Relaxed structures from a DFT study of atomic Br adsorbed on Si-terminated Mo3Si(110)

They can include metastable forms and reference structures, such as a clean host or a free molecule. Learned potentials proposed many of the starting structures, and made any amorphous part.

A slab (BrMo48Si24), relaxed in rev-vdW-DF2 with the first 32 atoms held:
73
Lattice="11.9807 0 0 -3.9936 11.2955 0 0 0 22.5" pbc="T T F"
Si 5.99 0 6
Si 9.984 1.412 6
Si 1.997 2.824 6
Si 5.99 4.236 6
Si -1.997 5.648 6
Si 1.997 7.06 6
Si 5.99 8.472 6
Si -1.997 9.884 6
Mo 0.499 0.706 6.865
Mo 3.494 0.706 6.865
Mo -0.499 3.53 6.865
Mo 8.486 3.53 6.865
Mo 4.493 6.354 6.865
Mo 7.488 6.354 6.865
Mo 0.499 9.178 6.865
Mo 3.494 9.178 6.865
Mo 7.987 0.706 7.729
Mo 5.99 2.118 7.729
Mo 3.994 3.53 7.729
Mo 1.997 4.942 7.729
Mo 0 6.354 7.729
Mo -1.997 7.766 7.729
Mo 7.987 9.178 7.729
Mo 5.99 10.589 7.729
Mo 1.498 2.118 8.594
Mo 10.483 2.118 8.594
Mo 6.489 4.942 8.594
Mo 9.485 4.942 8.594
Mo 2.496 7.766 8.594
Mo 5.491 7.766 8.594
Mo -1.498 10.589 8.594
Mo 1.498 10.589 8.594
Si 0.009 0.008 9.438
Si 3.985 1.398 9.436
Si 7.996 2.837 9.436
Si -0.009 4.224 9.439
Si 4.003 5.662 9.445
Si 7.976 7.047 9.442
Si 0.002 8.475 9.447
Si 3.99 9.871 9.435
Mo 9.424 0.62 10.319
Mo 6.55 0.794 10.316
Mo 5.432 3.446 10.317
Mo 2.561 3.612 10.312
Mo 1.435 6.282 10.32
Mo -1.447 6.44 10.315
Mo -2.541 9.086 10.324
Mo 6.549 9.259 10.32
Mo 2.004 9.186 11.132
Mo 1.997 0.704 11.161
Mo -0.005 2.106 11.156
Mo 9.975 3.522 11.159
Mo 7.985 4.936 11.161
Mo 5.985 6.349 11.166
Mo 3.99 7.77 11.173
Mo 0.006 10.591 11.157
Mo 0.439 4.851 12.042
Mo 4.448 2.056 12.103
Mo 7.53 2.18 12.108
Mo 3.523 4.998 12.122
Mo 8.438 7.685 12.106
Mo -0.418 7.9 12.136
Mo 4.448 10.526 12.11
Mo 7.532 10.651 12.108
Si 6.034 0.056 12.684
Si 9.936 1.345 12.69
Si 2.036 2.885 12.681
Si 5.94 4.173 12.69
Si -1.938 5.723 12.687
Si 1.986 6.998 12.724
Si 6.041 8.532 12.689
Si -2.049 9.822 12.694
Br 0.767 7.873 14.667

A slab (BrMo48Si24), relaxed in rev-vdW-DF2 with the first 32 atoms held:
73
Lattice="11.9807 0 0 -3.9936 11.2955 0 0 0 22.5" pbc="T T F"
Si 5.99 0 6
Si 9.984 1.412 6
Si 1.997 2.824 6
Si 5.99 4.236 6
Si -1.997 5.648 6
Si 1.997 7.06 6
Si 5.99 8.472 6
Si -1.997 9.884 6
Mo 0.499 0.706 6.865
Mo 3.494 0.706 6.865
Mo -0.499 3.53 6.865
Mo 8.486 3.53 6.865
Mo 4.493 6.354 6.865
Mo 7.488 6.354 6.865
Mo 0.499 9.178 6.865
Mo 3.494 9.178 6.865
Mo 7.987 0.706 7.729
Mo 5.99 2.118 7.729
Mo 3.994 3.53 7.729
Mo 1.997 4.942 7.729
Mo 0 6.354 7.729
Mo -1.997 7.766 7.729
Mo 7.987 9.178 7.729
Mo 5.99 10.589 7.729
Mo 1.498 2.118 8.594
Mo 10.483 2.118 8.594
Mo 6.489 4.942 8.594
Mo 9.485 4.942 8.594
Mo 2.496 7.766 8.594
Mo 5.491 7.766 8.594
Mo -1.498 10.589 8.594
Mo 1.498 10.589 8.594
Si 0.005 0.014 9.433
Si 3.984 1.389 9.444
Si 7.991 2.829 9.435
Si 0.001 4.227 9.424
Si 3.99 5.655 9.422
Si 7.978 7.053 9.437
Si 0.008 8.491 9.442
Si 3.994 9.867 9.447
Mo 9.429 0.614 10.32
Mo 6.568 0.763 10.325
Mo 5.43 3.428 10.313
Mo 2.558 3.608 10.318
Mo 1.44 6.272 10.318
Mo -1.435 6.448 10.309
Mo -2.571 9.117 10.323
Mo 6.549 9.282 10.34
Mo 9.999 3.559 11.122
Mo 5.972 6.302 11.121
Mo 1.987 0.693 11.179
Mo 0.006 2.119 11.151
Mo 7.988 4.934 11.153
Mo 3.988 7.756 11.162
Mo 1.999 9.177 11.176
Mo -0.001 10.585 11.17
Mo 4.452 2.042 12.107
Mo 7.547 2.19 12.102
Mo 0.455 4.872 12.099
Mo 3.54 4.997 12.103
Mo 8.43 7.68 12.089
Mo -0.462 7.828 12.108
Mo 4.454 10.488 12.149
Mo 7.516 10.716 12.193
Si 9.931 1.47 12.648
Si 6.042 8.374 12.631
Si 6.052 0.066 12.706
Si 2.043 2.883 12.689
Si 5.944 4.154 12.686
Si -1.947 5.709 12.682
Si 1.948 6.988 12.691
Si -2.061 9.805 12.706
Br 6.006 10.265 14.512

A slab (BrMo48Si24), relaxed in rev-vdW-DF2 with the first 32 atoms held:
73
Lattice="11.9807 0 0 -3.9936 11.2955 0 0 0 22.5" pbc="T T F"
Si 5.99 0 6
Si 9.984 1.412 6
Si 1.997 2.824 6
Si 5.99 4.236 6
Si -1.997 5.648 6
Si 1.997 7.06 6
Si 5.99 8.472 6
Si -1.997 9.884 6
Mo 0.499 0.706 6.865
Mo 3.494 0.706 6.865
Mo -0.499 3.53 6.865
Mo 8.486 3.53 6.865
Mo 4.493 6.354 6.865
Mo 7.488 6.354 6.865
Mo 0.499 9.178 6.865
Mo 3.494 9.178 6.865
Mo 7.987 0.706 7.729
Mo 5.99 2.118 7.729
Mo 3.994 3.53 7.729
Mo 1.997 4.942 7.729
Mo 0 6.354 7.729
Mo -1.997 7.766 7.729
Mo 7.987 9.178 7.729
Mo 5.99 10.589 7.729
Mo 1.498 2.118 8.594
Mo 10.483 2.118 8.594
Mo 6.489 4.942 8.594
Mo 9.485 4.942 8.594
Mo 2.496 7.766 8.594
Mo 5.491 7.766 8.594
Mo -1.498 10.589 8.594
Mo 1.498 10.589 8.594
Si 0.014 0.012 9.44
Si 3.984 1.399 9.436
Si 7.996 2.838 9.438
Si -0.011 4.226 9.441
Si 4.005 5.661 9.437
Si 7.987 7.058 9.443
Si 0.007 8.49 9.439
Si 3.989 9.87 9.44
Mo 9.427 0.619 10.314
Mo 6.551 0.792 10.316
Mo 5.433 3.448 10.317
Mo 2.556 3.617 10.316
Mo 1.437 6.269 10.313
Mo -1.46 6.45 10.313
Mo -2.561 9.087 10.322
Mo 6.57 9.243 10.316
Mo 2.004 0.712 11.16
Mo 0.005 2.124 11.162
Mo 9.983 3.53 11.159
Mo 7.992 4.95 11.159
Mo 5.997 6.36 11.162
Mo 3.994 7.766 11.158
Mo 2.002 9.186 11.16
Mo 0.003 10.599 11.16
Mo 4.45 2.058 12.106
Mo 7.533 2.183 12.104
Mo 0.461 4.887 12.112
Mo 3.541 5.006 12.103
Mo -0.448 7.842 12.077
Mo 4.451 10.534 12.108
Mo 7.545 10.662 12.086
Mo 8.368 7.598 12.238
Si 6.036 0.067 12.689
Si 9.944 1.35 12.683
Si 2.044 2.889 12.689
Si 5.952 4.181 12.687
Si -1.925 5.694 12.685
Si 1.953 7.002 12.682
Si 6.013 8.555 12.684
Si -2.053 9.805 12.678
Br 8.287 7.241 14.816
